Relaxed structures from a DFT study of the aqueous cleavage of the Ga-O bond of Ga(OH)2(H2O)-OGa(OH)2(H2O) (a cluster model of Ga2O3) by HO2⁻ (keeping its O-O bond); 3 further explicit waters

They can include metastable forms and fragments. Learned potentials proposed many of the starting structures.

The reactants' complex (2 Ga, 15 H and 12 O atoms, charge -1, singlet), relaxed in B3LYP-D4 in a continuum of water:
29
pbc="F F F"
O -0.256 -3.133 -0.891
Ga -0.491 -1.3 -1.072
O -1.971 -0.74 -1.997
O 1.108 -0.685 -1.808
O -0.645 -0.546 0.686
Ga -1.514 1.082 1.145
O -2.581 0.874 2.632
O -0.105 2.231 1.54
O -2.412 1.537 -0.421
O 1.865 1.683 -1.048
O 2.144 1.609 0.365
O 1.789 -0.87 1.682
O 2.184 -3.22 0.291
O -0.544 2.951 -1.898
H -0.98 -3.551 -0.402
H -2.294 0.082 -1.568
H 1.591 0.737 -1.294
H 1.824 -1.324 -1.674
H -3.34 0.301 2.442
H -0.348 3.162 1.431
H 0.226 -0.672 1.169
H -3.27 1.955 -0.253
H 1.269 1.89 0.789
H 2.133 -0.121 1.149
H 2.034 -1.693 1.193
H 2.273 -3.989 0.874
H 1.278 -3.297 -0.112
H 0.286 2.566 -1.55
H -1.253 2.48 -1.401

The products' complex (2 Ga, 15 H and 12 O atoms, charge -1, singlet), relaxed in B3LYP-D4 in a continuum of water:
29
pbc="F F F"
O 1.504 -0.452 1.17
Ga 1.873 -0.726 -0.634
O 2.844 -2.242 -1.015
O 2.635 0.791 -1.355
O 0.124 -0.967 -1.417
Ga -1.938 1.298 0.47
O -3.112 2.713 0.641
O -2.726 -0.299 1.008
O -0.35 1.627 1.36
O -1.17 2.213 -2.088
O -1.526 0.99 -1.389
O -1.375 -2.438 0.09
O 1.017 2.869 -0.682
O 0.422 -2.713 2.169
H 2.291 -0.171 1.661
H 2.501 -3.011 -0.536
H -0.315 2.49 -1.646
H 2.822 0.702 -2.302
H -2.709 3.54 0.336
H -3.665 -0.333 0.771
H -0.452 -1.613 -0.871
H 0.253 0.848 1.344
H -0.454 -0.122 -1.485
H -0.774 -2.663 0.84
H -1.932 -1.689 0.441
H 0.595 2.509 0.14
H 1.658 2.163 -0.951
H 1.072 -3.424 2.07
H 0.886 -1.89 1.857

An intermediate (2 Ga, 15 H and 12 O atoms, charge -1, singlet), relaxed in B3LYP-D4 in a continuum of water:
29
pbc="F F F"
O -1.236 -0.925 -1.643
Ga -1.947 -0.229 -0.071
O -3.187 -1.395 0.631
O -2.519 1.516 -0.354
O -0.452 -0.103 1.101
Ga 0.805 1.31 1.305
O 2.444 0.467 1.144
O 0.463 2.264 2.841
O 0.888 -2.588 -1.186
O 0.57 2.458 -0.173
O -0.601 3.304 0.007
O 0.582 0.988 -2.472
O 0.54 -2.521 1.484
O 2.698 -0.498 -1.408
H -1.916 -1.183 -2.282
H -3.623 -1.025 1.413
H 3.172 1.044 1.419
H -3.272 1.746 0.211
H 0.538 1.588 -1.687
H 0.651 1.734 3.63
H 0.078 -2.061 -1.403
H 1.615 -1.925 -1.279
H -1.359 2.664 -0.156
H 2.026 0.053 -1.875
H -0.099 0.301 -2.276
H -0.152 -3.154 1.729
H -0.079 -1.009 1.322
H 0.696 -2.668 0.509
H 2.675 -0.152 -0.481

An intermediate (2 Ga, 15 H and 12 O atoms, charge -1, singlet), relaxed in B3LYP-D4 in a continuum of water:
29
pbc="F F F"
O -2.238 1.066 -0.424
Ga -1.636 -0.722 -0.4
O -1.022 -1.023 -2.146
O -2.98 -1.951 -0.058
O -0.282 -0.801 0.85
Ga 0.79 0.591 1.295
O 0.122 1.625 2.666
O 2.567 0.094 1.386
O -2.589 1.909 2.195
O 0.88 1.798 -0.316
O -0.216 2.696 -0.565
O 1.24 0.359 -2.291
O 1.079 -2.983 0.09
O 2.988 -1.253 -0.964
H -2.92 1.223 -1.094
H -0.872 -1.964 -2.319
H 0.658 2.413 2.836
H -3.223 -1.951 0.88
H 1.027 1.223 -1.222
H 3.138 0.819 1.68
H -1.635 1.868 2.44
H -2.582 1.623 1.253
H -1.032 2.088 -0.555
H 1.927 -0.253 -1.91
H 0.399 -0.192 -2.312
H 0.49 -3.422 -0.541
H 0.564 -2.185 0.406
H 2.375 -1.987 -0.723
H 2.986 -0.708 -0.138

An intermediate (2 Ga, 15 H and 12 O atoms, charge -1, singlet), relaxed in B3LYP-D4 in a continuum of water:
29
pbc="F F F"
O -0.557 2.568 -1.01
Ga 0.649 1.822 0.167
O 1.992 2.97 0.694
O -0.325 1.614 1.868
O 1.208 0.135 -0.292
Ga 0.022 -1.25 -0.45
O -0.14 -2.139 1.181
O 0.459 -2.393 -1.863
O -1.128 -1.542 -3.836
O -1.785 -0.709 -0.806
O -1.89 0.211 -1.929
O 0.728 -0.452 3.087
O -2.716 0.719 1.25
O 3.066 -0.401 1.554
H -1.045 1.836 -1.438
H 2.637 3.11 -0.015
H -1.278 1.334 1.683
H 0.077 0.855 2.409
H -0.896 -2.742 1.214
H 1.41 -2.386 -2.048
H -0.607 -1.121 -4.537
H -0.457 -1.914 -3.196
H -1.68 -0.369 -2.713
H 0.321 -1.138 2.491
H 1.65 -0.4 2.743
H -3.299 1.409 0.898
H -2.432 0.181 0.457
H 3.601 0.404 1.624
H 2.417 -0.213 0.813

An intermediate (2 Ga, 15 H and 12 O atoms, charge -1, singlet), relaxed in B3LYP-D4 in a continuum of water:
29
pbc="F F F"
O -0.871 3.787 -0.282
Ga 0.112 2.507 0.639
O 1.421 1.655 -0.359
O 0.75 3.157 2.24
O -1.254 1.178 0.922
Ga -1.13 -0.652 0.215
O -0.039 -1.316 1.596
O -0.405 -0.14 -1.422
O -2.91 -1.13 0.269
O -0.539 -2.923 -0.543
O -0.388 -3.711 0.657
O -1.663 2.138 -2.422
O 2.453 -0.629 0.759
O 1.976 -2.457 -1.221
H -0.335 4.557 -0.524
H 0.943 1.046 -0.964
H 0.414 -2.813 -0.853
H 1.421 2.568 2.614
H -0.302 -0.946 2.451
H -0.229 -0.865 -2.038
H -2.148 1.55 0.874
H -3.036 -2.043 -0.028
H -0.221 -2.973 1.311
H -1.241 1.305 -2.108
H -1.419 2.798 -1.734
H 2.207 0.254 0.384
H 1.61 -0.908 1.196
H 2.24 -1.788 -0.532
H 2.582 -3.204 -1.098
